Relaxed surfaces of NO2 (P21/c)

Miller indices refer to the conventional cell with roughly a = 5.9 Å, b = 4.7 Å, c = 6.3 Å, beta = 119.2°. A slab's termination, or an adsorbate's site, needn't be the most stable one. Unless it was free, the lattice is the bulk crystal's, which may come from another functional.

A (100) slab (12 N and 24 O atoms), relaxed in r2SCAN+rVV10:
36
Lattice="4.578 0 0 0 6.2924 0 0 0 26.0156" pbc="T T F"
O 3.663 0.091 6.436
O 3.204 3.237 6.436
O 1.409 2.068 6.873
O 0.88 5.214 6.873
N 2.303 2.821 7.082
N 4.564 5.968 7.082
N 0.02 0.345 8.745
N 2.269 3.491 8.745
O 3.711 1.107 8.951
O 3.156 4.253 8.951
O 1.369 3.073 9.392
O 0.92 6.219 9.392
O 3.651 2.922 11.535
O 3.216 6.068 11.535
O 0.859 1.74 11.978
O 1.43 4.886 11.978
N 4.554 2.507 12.181
N 2.313 5.653 12.181
N 2.265 0.052 13.835
N 0.024 3.198 13.835
O 3.148 0.819 14.038
O 3.719 3.965 14.038
O 0.927 2.783 14.48
O 1.362 5.929 14.48
O 3.209 2.632 16.623
O 3.658 5.778 16.623
O 1.422 1.452 17.065
O 0.867 4.598 17.065
N 2.309 2.213 17.27
N 4.558 5.36 17.27
N 2.275 2.883 18.934
N 0.014 6.03 18.934
O 3.698 0.491 19.142
O 3.169 3.637 19.142
O 1.374 2.468 19.579
O 0.915 5.614 19.579

A (011) slab (12 N and 24 O atoms), relaxed in r2SCAN+rVV10:
36
Lattice="5.8244 0 0 -3.0816 7.1454 0 0 0 22.3782" pbc="T T F"
O 4.481 0.096 6.492
O 1.363 0.331 6.671
O 2.737 4.443 7.284
O -0.399 4.871 7.383
N 3.344 3.487 7.639
N 1.805 7.129 7.599
N 0.85 0.135 7.718
N -0.698 3.758 7.655
O -0.089 2.776 7.932
O 3.047 2.39 7.974
O 1.288 6.935 8.653
O 1.237 0.021 8.835
O 1.478 4.199 9.993
O -1.652 4.421 10.214
O 2.821 1.526 10.854
O -0.31 1.843 10.924
N 1.852 4.141 11.115
N 3.392 0.535 11.168
N 5.175 0.744 11.211
N 3.634 4.284 11.263
O -0.029 6.582 11.454
O 2.665 6.898 11.524
O 1.314 4.003 12.164
O -1.817 4.226 12.385
O 1.506 1.259 13.543
O 4.197 1.49 13.725
O -0.25 5.648 14.446
O 2.439 6.035 14.404
N 1.893 1.144 14.66
N 0.359 4.667 14.723
N 2.141 4.938 14.74
N 3.681 1.295 14.78
O 0.06 3.553 14.995
O 2.749 3.981 15.095
O 1.38 0.948 15.707
O 4.086 1.183 15.886

A (101) slab (16 N and 32 O atoms), relaxed in r2SCAN+rVV10:
48
Lattice="4.578 0 0 0 10.4602 0 0 0 26.2477" pbc="T T F"
O 3.649 9.85 6.433
N 4.553 9.773 7.194
O 0.84 8.976 7.373
O 3.176 7.052 7.94
O 3.827 1.534 8.113
N 0.078 0.715 8.324
N 2.284 7.012 8.718
O 1.382 6.263 8.909
O 0.965 0.601 9.103
O 3.623 4.35 9.481
O 3.176 9.156 9.657
N 2.281 8.402 9.853
N 4.531 4.276 10.238
O 0.837 3.499 10.403
O 1.388 8.357 10.63
O 3.205 1.552 11.028
O 3.716 6.437 11.204
N 0.017 5.659 11.381
N 2.305 1.505 11.797
O 1.424 0.736 12
O 0.924 5.591 12.14
O 3.646 9.258 12.578
O 3.142 3.685 12.705
N 2.258 2.917 12.902
N 4.547 9.209 13.345
O 0.853 8.442 13.543
O 1.357 2.869 13.67
O 3.213 6.535 14.107
O 3.713 0.93 14.248
N 0.016 0.161 14.451
N 2.306 6.467 14.867
O 1.427 5.69 15.044
O 0.916 0.114 15.219
O 3.677 3.77 15.618
O 3.126 8.627 15.845
N 2.242 7.851 16.01
N 4.57 3.725 16.394
O 0.887 2.971 16.591
O 1.334 7.776 16.766
O 3.254 1.065 17.144
O 3.671 5.864 17.339
N 4.573 5.114 17.529
N 2.367 0.951 17.923
O 1.538 0.132 18.135
O 0.887 5.074 18.307
O 3.129 3.151 18.874
N 2.264 2.354 19.053
O 1.36 2.276 19.815

A (11-1) slab (16 N and 32 O atoms), relaxed in r2SCAN+rVV10:
48
Lattice="6.1336 0 0 -2.6045 6.9353 0 0 0 26.5033" pbc="T T F"
O 1.46 3.94 6.407
O 2.195 6.853 6.888
N 5.596 0.512 7.533
O -0.249 1.66 7.644
N 1.237 4.014 7.566
O 2.956 2.213 7.884
O 0.507 4.667 8.238
O 3.736 5.226 8.436
N 2.218 2.865 8.541
N -2.143 6.375 8.584
O 1.224 0.044 9.26
O 1.982 2.929 9.705
O 4.137 0.111 9.902
O 4.892 2.976 10.301
N -0.485 3.567 10.997
N 3.876 0.134 11.059
O -0.232 4.714 11.163
O 3.024 5.306 11.348
O 3.108 0.744 11.724
O 0.232 1.334 11.876
N 0.49 2.481 12.04
N 2.255 5.913 12.014
O 1.249 3.069 12.734
O 1.991 5.932 13.171
O 4.142 3.134 13.332
O -1.249 5.996 13.769
N 3.878 3.153 14.489
N -0.49 6.585 14.463
O 2.372 0.797 14.627
O -0.503 1.387 14.779
O 3.109 3.76 15.155
O 0.232 4.352 15.34
N 4.862 1.996 15.444
N 0.485 5.499 15.506
O 1.241 6.09 16.202
O 4.601 2.019 16.602
O -1.982 6.137 16.799
O 1.381 2.086 17.243
N 2.143 2.691 17.92
N -2.218 6.201 17.962
O 2.397 3.84 18.067
O -0.507 4.398 18.265
O 3.177 6.853 18.62
O 2.853 0.471 18.859
N -1.237 5.052 18.938
N 3.142 1.619 18.97
O 3.938 2.213 19.615
O -1.46 5.126 20.096

A (21-1) slab (20 N and 40 O atoms), relaxed in r2SCAN+rVV10:
60
Lattice="7.7815 0 0 -0.0884 7.6532 0 0 0 26.0764" pbc="T T F"
O 3.692 0.332 6.403
O 0.66 7.239 6.531
O 6.41 6.971 7.294
N 3.626 7.257 7.334
N 7.551 7.304 7.309
O 3.371 6.111 7.511
O 4.53 1.564 8.678
N 4.278 0.417 8.836
N 0.341 0.413 8.867
O 1.476 0.759 8.872
O 0.737 5.216 8.889
O 5.584 4.424 8.981
O 7.236 0.453 9.652
O 3.579 4.163 9.815
N 0.809 4.482 9.82
N 4.72 4.492 9.788
O 4.227 7.337 9.773
O 0.591 3.328 9.98
O 1.598 6.451 11.145
N 1.393 5.296 11.307
N 5.255 5.255 11.321
O 6.394 5.587 11.296
O 5.811 2.432 11.37
O 2.922 1.672 11.471
O 4.391 5.321 12.13
O 1.483 4.554 12.228
O 0.908 1.403 12.28
N 2.048 1.734 12.268
N 5.91 1.698 12.297
O 5.722 0.541 12.463
O 6.672 3.688 13.613
N 2.565 2.494 13.808
N 6.484 2.53 13.779
O 3.705 2.825 13.796
O 3.042 7.327 13.848
O 0.134 6.561 13.947
O 1.691 2.557 14.605
O 6.584 1.796 14.707
O 5.912 6.294 14.78
N 3.132 6.586 14.769
N 7.052 6.626 14.755
O 2.927 5.431 14.931
O 4.022 0.901 16.096
O 1.034 0.065 16.261
O 0.297 4.544 16.303
N 3.715 7.399 16.257
N 7.586 7.39 16.289
O 5.159 3.775 16.424
O 6.722 7.457 17.095
O 3.138 3.469 17.205
N 0.335 3.812 17.241
N 4.272 3.815 17.209
O 3.788 6.665 17.187
O 0.083 2.664 17.398
O 1.154 5.77 18.565
N 0.899 4.624 18.742
N 4.755 4.577 18.768
O 5.896 4.91 18.782
O 3.864 4.642 19.545
O 0.921 3.896 19.673

A (111) slab (20 N and 40 O atoms), relaxed in r2SCAN+rVV10:
60
Lattice="7.4082 0 0 0.4062 7.7709 0 0 0 26.3104" pbc="T T F"
O 6.94 0.652 6.448
O 6.977 5.367 7.234
O 6.059 3.397 7.486
N 6.69 0.399 7.577
N 6.887 4.238 7.589
O 2.07 7.433 7.827
O 5.703 0.474 8.24
N 0.947 3.671 8.47
N 1.097 7.522 8.493
O 1.756 4.524 8.61
O 0.883 2.525 8.778
O 4.542 5.704 8.997
O 0.827 7.287 9.625
O 4.142 2.735 9.797
O 3.208 0.779 10.088
N 4.289 5.531 10.14
N 4.047 1.611 10.172
O 6.655 4.745 10.407
O 3.322 5.679 10.812
N 5.506 1.037 11.046
O 6.34 1.873 11.148
N 5.682 4.889 11.073
O 5.82 7.678 11.393
O 1.733 3.173 11.542
O 5.426 4.708 12.215
O 1.322 0.218 12.384
O 0.807 6.016 12.583
N 1.465 2.993 12.682
N 1.636 6.852 12.712
O 3.826 2.21 12.972
O 0.486 3.135 13.339
N 2.848 2.353 13.628
N 3.083 6.265 13.598
O 3.913 7.101 13.728
O 2.99 5.128 13.926
O 6.295 0.638 14.095
O 2.58 2.173 14.768
O 6.308 5.438 14.917
N 6.039 0.457 15.238
O 5.381 3.472 15.162
N 6.215 4.308 15.264
O 1.397 7.438 15.498
O 5.066 0.601 15.903
N 0.266 3.734 16.138
O 1.105 4.566 16.222
N 0.43 7.586 16.17
O 0.171 2.611 16.513
O 3.892 5.829 16.685
O 7.585 7.412 17.313
O 3.429 2.82 17.532
O 2.557 0.821 17.7
N 3.366 1.675 17.841
N 3.622 5.595 17.817
O 6.018 4.871 18.071
O 2.65 5.684 18.483
N 4.834 1.108 18.722
N 5.031 4.946 18.733
O 5.662 1.948 18.824
O 5.15 7.749 19.076
O 4.781 4.694 19.863

A (20-1) slab (16 N and 32 O atoms), relaxed in r2SCAN+rVV10:
48
Lattice="4.578 0 0 0 10.9776 0 0 0 25.9668" pbc="T T F"
O 0.797 5.023 6.463
O 3.633 6.336 6.656
N 4.527 5.642 7.011
O 1.409 7.888 7.934
O 3.205 9.127 8.072
N 2.306 8.461 8.459
N 0.038 5.505 8.805
O 0.949 4.843 9.176
O 3.746 6.099 9.355
O 0.888 10.678 9.357
O 3.676 0.948 9.5
N 4.571 0.275 9.887
N 2.282 8.294 10.244
O 1.384 7.626 10.633
O 1.428 2.443 10.809
O 3.172 8.876 10.772
O 3.216 3.693 10.95
N 2.311 3.033 11.338
N 0.018 0.099 11.672
O 0.918 10.409 12.054
O 3.706 0.678 12.202
O 0.852 5.243 12.309
O 3.645 6.498 12.462
N 4.548 5.833 12.841
N 2.259 2.895 13.126
O 1.356 2.23 13.505
O 3.141 3.484 13.658
O 1.417 8.05 13.765
O 3.207 9.296 13.912
N 2.307 8.628 14.295
N 0.022 5.695 14.629
O 0.927 5.035 15.017
O 3.717 6.285 15.158
O 0.884 10.829 15.195
O 3.673 1.102 15.333
N 4.571 0.434 15.722
N 2.282 8.453 16.08
O 1.387 7.779 16.466
O 1.457 2.628 16.611
O 3.177 9.027 16.609
O 3.238 3.884 16.791
N 2.327 3.223 17.162
N 0.017 0.267 17.508
O 0.916 10.578 17.895
O 3.698 0.839 18.033
N 2.238 3.086 18.956
O 1.344 2.391 19.311
O 3.086 3.705 19.504

A (21-2) slab (20 N and 40 O atoms), relaxed in r2SCAN+rVV10 with the first 25 atoms held:
60
Lattice="6.1336 0 0 -2.6045 10.5343 0 0 0 25.9631" pbc="T T F"
O 0.229 6.472 10.733
O 3.114 5.869 10.777
O 1.35 0.973 10.988
O 2.375 2.889 11.235
O -0.51 3.491 11.191
N 2.115 1.751 11.45
O -1.994 8.657 11.52
N 4.859 4.286 11.623
N 3.879 9.054 12.608
O 4.598 4.682 12.711
N 3.095 1.054 12.781
O 3.114 9.848 13.041
O 0.229 10.451 12.997
O 3.86 1.832 13.244
O 1.35 4.952 13.252
O 2.375 6.868 13.499
O -0.51 7.47 13.455
N 2.115 5.73 13.714
O 0.611 2.102 13.784
N -1.274 8.265 13.887
N 0.35 2.498 14.872
N 3.095 5.033 15.045
O -1.535 8.661 14.975
O 2.834 3.896 15.261
O 3.86 5.811 15.508
O 4.9 3.602 6.483
O -0.192 5.51 6.745
N -0.463 4.374 6.949
O 4.133 0.653 6.968
N 3.892 1.087 8.04
N 0.517 3.655 8.282
O 3.152 1.917 8.462
O 0.267 2.509 8.469
O 1.264 4.432 8.774
O -1.342 7.514 8.765
O -0.209 9.382 8.856
O 3.001 10.022 8.937
N -0.519 8.273 9.149
N 4.853 0.307 9.343
O 4.142 4.677 9.259
N 3.88 5.073 10.346
O 4.592 0.728 10.424
N 0.491 7.602 10.482
O 1.27 8.388 10.907
O -0.413 3.298 15.299
O 1.324 8.938 15.564
O 2.093 0.917 15.737
O 4.998 0.303 15.754
O 0.615 6.086 16.018
N 2.107 9.713 16
N 1.336 1.728 16.163
N 0.308 6.412 17.119
O 1.089 2.151 17.241
N 3.077 9.029 17.357
O -0.501 7.153 17.565
O 2.731 7.932 17.658
O -2.222 9.771 17.751
O 2.158 4.921 17.928
N 1.299 5.599 18.389
O 0.949 5.874 19.486

A (001) slab (8 N and 16 O atoms), relaxed in r2SCAN+rVV10:
24
Lattice="4.578 0 0 0 5.8244 0 0 0 22.7076" pbc="T T F"
O 3.255 0.356 6.395
O 3.048 3.053 6.714
N 2.344 0.67 7.084
N 2.224 2.457 7.321
O 1.482 0.071 7.643
O 1.332 2.759 8.043
O 3.671 4.566 9.193
O 3.719 1.435 9.505
N 4.569 4.932 9.873
N 0.027 0.89 10.076
O 0.875 4.387 10.448
O 0.925 1.256 10.756
O 3.214 3.027 11.951
O 3.164 5.721 12.26
N 2.316 3.394 12.632
N 2.28 5.176 12.835
O 1.43 2.849 13.203
O 1.382 5.542 13.515
O 3.621 1.524 14.664
O 3.771 4.213 15.065
N 4.513 1.827 15.386
N 0.055 3.613 15.624
O 0.759 1.23 15.994
O 0.966 3.927 16.313

A (10-2) slab (16 N and 32 O atoms), relaxed in r2SCAN+rVV10:
48
Lattice="4.578 0 0 0 10.1733 0 0 0 24.6855" pbc="T T F"
O 0.81 1.274 6.337
O 1.479 6.361 6.337
N 4.547 1.149 7.163
N 2.32 6.236 7.163
O 3.658 1.829 7.559
O 1.33 3.976 7.638
O 3.209 6.916 7.559
O 0.959 9.062 7.638
N 2.237 4.643 8.005
N 0.052 9.73 8.005
O 3.108 4.498 8.8
O 3.759 9.585 8.8
O 1.45 1.495 9.581
O 0.839 6.581 9.581
N 2.327 1.344 10.367
N 4.54 6.431 10.367
O 3.228 2.015 10.744
O 3.639 7.102 10.744
O 0.917 4.155 10.792
O 1.372 9.242 10.792
N 0.014 4.825 11.166
N 2.275 9.911 11.166
O 3.712 4.673 11.948
O 3.155 9.76 11.948
O 0.866 1.686 12.738
O 1.423 6.772 12.738
N 4.564 1.534 13.519
N 2.303 6.621 13.519
O 3.661 2.204 13.893
O 1.35 4.344 13.941
O 3.206 7.29 13.893
O 0.939 9.43 13.941
N 2.251 5.015 14.319
N 0.038 10.101 14.319
O 3.128 4.864 15.105
O 3.739 9.951 15.105
O 1.47 1.861 15.885
O 0.819 6.947 15.885
N 2.341 1.716 16.68
N 4.526 6.802 16.68
O 3.248 2.383 17.047
O 3.619 7.47 17.047
O 0.92 4.53 17.126
O 1.369 9.616 17.126
N 2.258 0.123 17.523
N 0.031 5.21 17.523
O 3.768 5.084 18.348
O 3.099 10.171 18.348

A (110) slab (16 N and 32 O atoms), relaxed in r2SCAN+rVV10 with the first 23 atoms held:
48
Lattice="6.2924 0 0 2.8524 6.8371 0 0 0 27.8228" pbc="T T F"
N 6.639 3.662 10.963
O 2.033 1.34 11.162
O 7.406 4.404 11.481
O 5.179 1.726 11.591
O 4.26 4.791 11.91
N 5.946 2.469 12.109
N 3.493 5.23 12.702
O 3.078 6.313 12.944
O 6.361 2.597 13.212
O 6.224 6.599 13.26
O 3.214 2.883 13.528
N 2.799 3.966 13.77
N 6.639 6.727 14.363
O 2.033 4.405 14.562
O 4.554 0.633 14.881
O 5.179 4.792 14.991
O 1.407 1.019 15.31
N 5.946 5.534 15.509
N 0.641 1.458 16.102
O 6.518 2.541 16.344
O 6.361 5.663 16.612
O 3.372 2.827 16.661
O 3.214 5.948 16.929
O 6.266 0.421 6.401
N 0.386 0.54 7.504
O 1.17 1.277 8.018
O 8.044 5.461 8.152
O 4.249 1.709 8.495
N 8.808 6.2 8.668
N 3.504 2.155 9.304
O 3.117 3.246 9.56
O 2.923 6.356 9.772
O 6.222 3.536 9.862
O 6.047 6.646 10.118
N 2.794 0.895 10.368
N 6.244 0.195 17.175
N 3.778 2.954 17.767
O 5.49 0.633 17.981
O 4.544 3.693 18.292
O 2.296 1.032 18.38
O 7.738 4.167 18.824
N 3.065 1.765 18.909
N 6.923 4.583 19.588
O 6.475 5.656 19.809
O 3.469 1.886 20.015
O 6.65 2.215 20.376
N 6.223 3.291 20.639
O 5.454 3.718 21.429

A (10-1) slab (12 N and 24 O atoms), relaxed in r2SCAN+rVV10:
36
Lattice="4.578 0 0 0 6.1336 0 0 0 28.9448" pbc="T T F"
O 0.801 3.684 6.416
N 4.536 3.982 7.193
O 3.66 4.783 7.209
O 0.929 2.236 8.716
N 0.027 3.004 8.704
O 1.42 5.479 9.052
O 3.736 3.276 9.468
O 3.204 0.398 9.753
N 2.306 5.759 9.791
O 1.372 4.031 11.339
N 2.271 4.801 11.306
O 0.857 1.145 11.663
O 3.158 5.077 12.045
N 4.558 1.411 12.417
O 3.657 2.18 12.403
N 0.036 0.434 13.92
O 0.94 5.802 13.938
O 1.444 2.917 14.274
O 3.733 0.697 14.671
N 2.325 3.18 15.025
O 3.229 3.945 15.007
O 1.368 1.434 16.541
N 2.269 2.202 16.528
O 0.869 4.67 16.9
O 3.146 2.468 17.282
N 4.56 4.946 17.639
O 3.661 5.716 17.606
O 0.915 3.216 19.192
N 0.017 3.988 19.154
O 1.447 0.337 19.477
O 3.709 4.269 19.893
N 2.316 0.61 20.241
O 3.218 1.378 20.229
O 1.371 4.964 21.735
N 2.247 5.765 21.752
O 3.09 6.063 22.529

A (11-2) slab (20 N and 40 O atoms), relaxed in r2SCAN+rVV10 with the first 23 atoms held:
60
Lattice="7.4082 0 0 -0.6726 7.6241 0 0 0 26.5656" pbc="T T F"
N 5.093 2.878 11.195
O 2.819 1.848 11.399
O 5.924 5.893 11.64
O 5.337 0.057 11.699
N 5.646 7.028 11.841
O 0.94 4.184 12.026
O 4.983 3.188 12.336
N 0.278 0.344 12.52
O 0 1.478 12.721
O 0.586 7.315 12.662
O 3.104 5.523 12.963
N 0.83 4.494 13.166
N 2.264 5.377 13.785
O -0.01 4.348 13.989
O 3.767 0.769 14.23
O 2.508 2.556 14.289
N 3.489 1.903 14.431
O 5.519 6.683 14.616
O 2.154 5.688 14.926
N 4.857 2.844 15.11
O 5.838 2.191 15.252
O 4.579 3.978 15.311
O 0.947 0.399 15.553
O 4.097 0.93 6.458
O 2.833 2.717 6.526
N 3.808 2.06 6.668
O 5.923 6.795 6.772
O 6.192 2.389 7.429
N 5.182 3.012 7.355
O 4.878 4.127 7.622
O 1.344 0.473 7.795
N 5.778 7.1 7.906
N 0.47 0.335 8.582
O 4.911 6.967 8.707
O 0.135 5.115 8.945
O 1.378 3.323 9.104
N 1.099 4.47 9.206
O 3.78 1.668 9.443
O 0.327 0.641 9.723
N 2.428 5.454 9.919
O 3.408 4.818 10.123
O 2.124 6.589 10.077
O 5.93 3.031 10.371
N 3.664 1.987 10.579
N 5.41 6.993 15.758
N 0.11 0.256 16.382
O 4.567 6.839 16.577
O 0.992 3.263 16.827
O -0.26 5.058 16.864
N 0.709 4.395 17.026
O 3.411 1.552 17.194
O 0 0.559 17.521
N 2.065 5.327 17.762
O 1.808 6.473 17.921
O 3.02 4.654 17.989
O 5.593 2.888 18.107
N 3.338 1.807 18.352
N 4.801 2.666 18.965
O 2.524 1.628 19.191
O 4.753 2.888 20.128

A (010) slab (12 N and 24 O atoms), relaxed in r2SCAN+rVV10:
36
Lattice="5.8244 0 0 -3.0816 5.4862 0 0 0 26.2273" pbc="T T F"
O 1.54 4.617 6.407
O -1.591 5.106 6.516
N 1.847 5.357 7.277
N 0.889 0.14 7.392
O 4.321 0.483 8.099
O 1.183 0.805 8.331
O -0.285 3.506 8.744
O 2.847 3.2 8.809
N 3.395 2.636 9.698
N -0.648 2.838 9.652
O -0.099 2.277 10.543
O 3.032 1.966 10.606
O 1.501 4.72 11.018
O -1.629 5.016 11.115
N 1.856 5.385 11.933
N 0.896 0.097 11.996
O 4.381 0.459 12.818
O 1.251 0.77 12.905
O -0.29 3.513 13.323
O 2.84 3.202 13.409
N -0.645 2.84 14.231
N 3.397 2.642 14.295
O -0.088 2.272 15.112
O 3.041 1.977 15.209
O 1.491 4.709 15.622
O -1.64 5.02 15.684
N 1.854 5.379 16.529
N 0.893 0.095 16.575
O 4.388 0.457 17.418
O 1.256 0.763 17.483
O -0.358 3.548 17.896
O 2.78 3.226 18.128
N -0.652 2.883 18.836
N 3.387 2.614 18.95
O -0.05 2.363 19.711
O 3.081 1.874 19.821
